Relaxed structures: Cs2PtP2

In Cs2PtP2, every Cs atom was replaced by Na, K or Rb. Each began in the structure of Cs2PtP2, and the atoms and the lattice relaxed within its symmetry.

Cs2PtP2 (Cmcm), relaxed in LDA (our DFT code):
{"group": "Cmcm", "cell": {"a": 6.574, "b": 14.569, "c": 6.136}, "sites": [["Cs", "4c", 0, 0.2107, 0.75], ["Cs", "4c", 0, 0.4178, 0.25], ["P", "8g", 0.1657, 0.1001, 0.25], ["Pt", "4a", 0, 0, 0]]}

Cs2PtP2 (Cmcm), relaxed in SCAN+rVV10 (VASP):
{"group": "Cmcm", "cell": {"a": 6.772, "b": 14.747, "c": 6.269}, "sites": [["Cs", "4c", 0, 0.2128, 0.75], ["Cs", "4c", 0, 0.4159, 0.25], ["P", "8g", 0.1609, 0.0962, 0.25], ["Pt", "4a", 0, 0, 0]]}

Na2PtP2 (Cmcm), relaxed in PBEsol (VASP):
{"group": "Cmcm", "cell": {"a": 5.686, "b": 13.011, "c": 5.601}, "sites": [["Na", "4c", 0, 0.2041, 0.75], ["Na", "4c", 0, 0.4296, 0.25], ["P", "8g", 0.1926, 0.1246, 0.25], ["Pt", "4a", 0, 0, 0]]}

Na2PtP2 (Cmcm), relaxed in LDA (our DFT code):
{"group": "Cmcm", "cell": {"a": 5.587, "b": 12.859, "c": 5.516}, "sites": [["Na", "4c", 0, 0.2029, 0.75], ["Na", "4c", 0, 0.4295, 0.25], ["P", "8g", 0.1957, 0.1262, 0.25], ["Pt", "4a", 0, 0, 0]]}

K2PtP2 (Cmcm), relaxed in PBEsol (VASP):
{"group": "Cmcm", "cell": {"a": 6.209, "b": 13.988, "c": 5.938}, "sites": [["K", "4c", 0, 0.2096, 0.75], ["K", "4c", 0, 0.4242, 0.25], ["P", "8g", 0.1763, 0.1098, 0.25], ["Pt", "4a", 0, 0, 0]]}

K2PtP2 (Cmcm), relaxed in SCAN+rVV10 (VASP):
{"group": "Cmcm", "cell": {"a": 6.218, "b": 13.897, "c": 5.922}, "sites": [["K", "4c", 0, 0.2093, 0.75], ["K", "4c", 0, 0.4212, 0.25], ["P", "8g", 0.1754, 0.109, 0.25], ["Pt", "4a", 0, 0, 0]]}

K2PtP2 (Cmcm), relaxed in LDA (SIESTA):
{"group": "Cmcm", "cell": {"a": 5.982, "b": 13.835, "c": 5.813}, "sites": [["K", "4c", 0, 0.2055, 0.75], ["K", "4c", 0, 0.4225, 0.25], ["P", "8g", 0.1849, 0.1131, 0.25], ["Pt", "4a", 0, 0, 0]]}

Rb2PtP2 (Cmcm), relaxed in r2SCAN (our DFT code):
{"group": "Cmcm", "cell": {"a": 6.557, "b": 14.343, "c": 6.182}, "sites": [["P", "8g", 0.1663, 0.1037, 0.25], ["Pt", "4a", 0, 0, 0], ["Rb", "4c", 0, 0.2107, 0.75], ["Rb", "4c", 0, 0.4201, 0.25]]}

Rb2PtP2 (Cmcm), relaxed in PBEsol (VASP):
{"group": "Cmcm", "cell": {"a": 6.454, "b": 14.315, "c": 6.094}, "sites": [["P", "8g", 0.1695, 0.1044, 0.25], ["Pt", "4a", 0, 0, 0], ["Rb", "4c", 0, 0.2108, 0.75], ["Rb", "4c", 0, 0.4215, 0.25]]}

Rb2PtP2 (Cmcm), relaxed in LDA (our DFT code):
{"group": "Cmcm", "cell": {"a": 6.302, "b": 14.121, "c": 6.004}, "sites": [["P", "8g", 0.173, 0.106, 0.25], ["Pt", "4a", 0, 0, 0], ["Rb", "4c", 0, 0.2097, 0.75], ["Rb", "4c", 0, 0.4199, 0.25]]}

Rb2PtP2 (Cmcm), relaxed in SCAN+rVV10 (VASP):
{"group": "Cmcm", "cell": {"a": 6.473, "b": 14.229, "c": 6.108}, "sites": [["P", "8g", 0.1684, 0.103, 0.25], ["Pt", "4a", 0, 0, 0], ["Rb", "4c", 0, 0.211, 0.75], ["Rb", "4c", 0, 0.4179, 0.25]]}

Rb2PtP2 (Cmcm), held on the lattice of Cs2PtP2, relaxed in r2SCAN (our DFT code):
{"group": "Cmcm", "cell": {"a": 6.863, "b": 14.846, "c": 6.348}, "sites": [["P", "8g", 0.1593, 0.0982, 0.25], ["Pt", "4a", 0, 0, 0], ["Rb", "4c", 0, 0.2081, 0.75], ["Rb", "4c", 0, 0.4286, 0.25]]}

Rb2PtP2 (Cmcm), held on the lattice of Cs2PtP2, relaxed in PBEsol (VASP):
{"group": "Cmcm", "cell": {"a": 6.713, "b": 14.782, "c": 6.226}, "sites": [["P", "8g", 0.1633, 0.0996, 0.25], ["Pt", "4a", 0, 0, 0], ["Rb", "4c", 0, 0.2088, 0.75], ["Rb", "4c", 0, 0.4286, 0.25]]}

Rb2PtP2 (Cmcm), held on the lattice of Cs2PtP2, relaxed in SCAN+rVV10 (VASP):
{"group": "Cmcm", "cell": {"a": 6.772, "b": 14.753, "c": 6.269}, "sites": [["P", "8g", 0.1615, 0.0971, 0.25], ["Pt", "4a", 0, 0, 0], ["Rb", "4c", 0, 0.2089, 0.75], ["Rb", "4c", 0, 0.4261, 0.25]]}

Rb2PtP2 (Cmcm), held on the lattice of Cs2PtP2, relaxed in LDA (SIESTA):
{"group": "Cmcm", "cell": {"a": 6.489, "b": 14.554, "c": 6.11}, "sites": [["P", "8g", 0.1704, 0.1036, 0.25], ["Pt", "4a", 0, 0, 0], ["Rb", "4c", 0, 0.2061, 0.75], ["Rb", "4c", 0, 0.4269, 0.25]]}
